Relaxed surfaces of Ti2IrGa3 (P63/mmc)

Miller indices refer to the conventional cell with roughly a = 4.3 Å, c = 11.5 Å. A slab's termination, or an adsorbate's site, needn't be the most stable one. Unless it was free, the lattice is the bulk crystal's, which may come from another functional.

A (0001) slab (12 Ga, 4 Ir and 8 Ti atoms), relaxed in RPBE with the first 12 atoms held:
24
Lattice="4.387 0 0 0 7.5837 0 0 0 25.104" pbc="T T F"
Ga 2.194 1.262 6.363
Ga 0 5.054 6.363
Ga 0 2.524 6.605
Ga 2.194 6.316 6.605
Ti 2.194 3.788 7.917
Ti 0 7.58 7.917
Ga 2.194 1.263 9.306
Ir 0 2.524 9.306
Ga 0 5.055 9.306
Ir 2.194 6.316 9.306
Ti 2.194 3.79 10.684
Ti 0 7.582 10.684
Ga 0 2.526 11.912
Ga 2.194 6.317 11.912
Ga 2.194 1.262 12.581
Ga 0 5.053 12.581
Ti 2.194 3.79 13.69
Ti 0 7.582 13.69
Ga 0 2.527 15.203
Ga 2.194 6.319 15.203
Ir 2.194 1.265 15.261
Ir 0 5.057 15.261
Ti 2.194 3.789 16.273
Ti 0 7.581 16.273

A (0001) slab (12 Ga, 4 Ir and 8 Ti atoms), relaxed in RPBE with the first 12 atoms held:
24
Lattice="4.387 0 0 0 7.5837 0 0 0 25.104" pbc="T T F"
Ti 2.194 3.79 6.36
Ti 0 7.582 6.36
Ir 2.194 1.266 7.385
Ga 0 2.528 7.437
Ir 0 5.057 7.385
Ga 2.194 6.32 7.437
Ti 0 0.001 8.938
Ti 2.194 3.792 8.938
Ga 2.194 1.265 10.093
Ga 0 5.056 10.093
Ga 0 2.527 10.684
Ga 2.194 6.319 10.684
Ti 0 0 11.997
Ti 2.194 3.792 11.997
Ir 0 2.525 13.281
Ir 2.194 6.317 13.281
Ga 2.194 1.263 13.362
Ga 0 5.054 13.362
Ti 2.194 3.788 14.736
Ti 0 7.58 14.736
Ga 0 2.524 16.011
Ga 2.194 6.316 16.011
Ga 2.194 1.262 16.261
Ga 0 5.054 16.261

A (0001) slab with H added as an adsorbate (24 Ga, 1 H, 8 Ir and 16 Ti atoms), relaxed in RPBE with the first 24 atoms held:
49
Lattice="4.387 7.5837 0 -4.387 7.5837 0 0 0 25.104" pbc="T T F"
Ga 0 5.054 6.363
Ga -2.194 8.846 6.363
Ga 2.194 8.846 6.363
Ga 0 12.638 6.363
Ga 0 2.524 6.605
Ga -2.194 6.316 6.605
Ga 2.194 6.316 6.605
Ga 0 10.108 6.605
Ti 0 7.58 7.917
Ti -2.194 11.372 7.917
Ti 2.194 11.372 7.917
Ti 0 15.164 7.917
Ir 0 2.524 9.306
Ga 0 5.055 9.306
Ir -2.194 6.316 9.306
Ir 2.194 6.316 9.306
Ga -2.194 8.847 9.306
Ga 2.194 8.847 9.306
Ir 0 10.108 9.306
Ga 0 12.638 9.306
Ti 0 7.582 10.684
Ti -2.194 11.374 10.684
Ti 2.194 11.374 10.684
Ti 0 15.166 10.684
Ga 0.019 2.538 11.916
Ga -2.193 6.32 11.906
Ga 2.194 6.293 11.916
Ga -0.019 10.123 11.916
Ga 2.192 8.839 12.478
Ga -0.026 5.067 12.594
Ga -2.194 8.818 12.594
Ga 0.027 12.652 12.595
Ti 2.194 3.792 13.654
Ti 0.066 7.622 13.678
Ti 4.319 7.623 13.678
Ti 2.194 11.287 13.678
Ga -2.194 6.32 15.054
Ga 0.01 2.533 15.161
Ga 2.193 6.31 15.161
Ga -0.009 10.116 15.16
Ir -0.006 5.06 15.264
Ir -2.193 8.842 15.266
Ir 0.006 12.643 15.264
Ir 2.194 8.849 15.409
Ti -2.194 3.862 16.263
Ti -4.325 7.545 16.264
Ti -0.062 7.545 16.264
Ti -2.193 11.374 16.255
H 2.19 8.857 17.066

A (0001) slab with OH added as an adsorbate (24 Ga, 1 H, 8 Ir, 1 O and 16 Ti atoms, net moment 0.1 μB), relaxed in RPBE with the first 24 atoms held:
50
Lattice="4.387 7.5837 0 -4.387 7.5837 0 0 0 25.104" pbc="T T F"
Ga 0 5.054 6.363
Ga -2.194 8.846 6.363
Ga 2.194 8.846 6.363
Ga 0 12.638 6.363
Ga 0 2.524 6.605
Ga -2.194 6.316 6.605
Ga 2.194 6.316 6.605
Ga 0 10.108 6.605
Ti 0 7.58 7.917
Ti -2.194 11.372 7.917
Ti 2.194 11.372 7.917
Ti 0 15.164 7.917
Ir 0 2.524 9.306
Ga 0 5.055 9.306
Ir -2.194 6.316 9.306
Ir 2.194 6.316 9.306
Ga -2.194 8.847 9.306
Ga 2.194 8.847 9.306
Ir 0 10.108 9.306
Ga 0 12.638 9.306
Ti 0 7.582 10.684
Ti -2.194 11.374 10.684
Ti 2.194 11.374 10.684
Ti 0 15.166 10.684
Ga -0.001 2.536 11.904
Ga -2.185 6.319 11.914
Ga 2.185 6.318 11.915
Ga 0 10.104 11.916
Ga -0.001 5.051 12.61
Ga -2.208 8.849 12.567
Ga 2.207 8.848 12.569
Ga 0.001 12.637 12.559
Ti -0.002 7.604 13.655
Ti -2.175 11.373 13.7
Ti 2.175 11.372 13.702
Ti 0 15.153 13.701
Ga -0.002 2.537 15.231
Ga -2.178 6.331 15.193
Ga 2.176 6.329 15.183
Ir -2.216 8.855 15.236
Ir 2.212 8.853 15.242
Ga -0.002 10.07 15.197
Ir -0.001 5.057 15.28
Ir -0.001 12.631 15.254
Ti -2.18 11.375 16.281
Ti 2.176 11.375 16.281
Ti -0.003 15.156 16.28
Ti 0.006 7.539 16.514
O -0.014 7.512 18.362
H -0.058 6.736 18.939
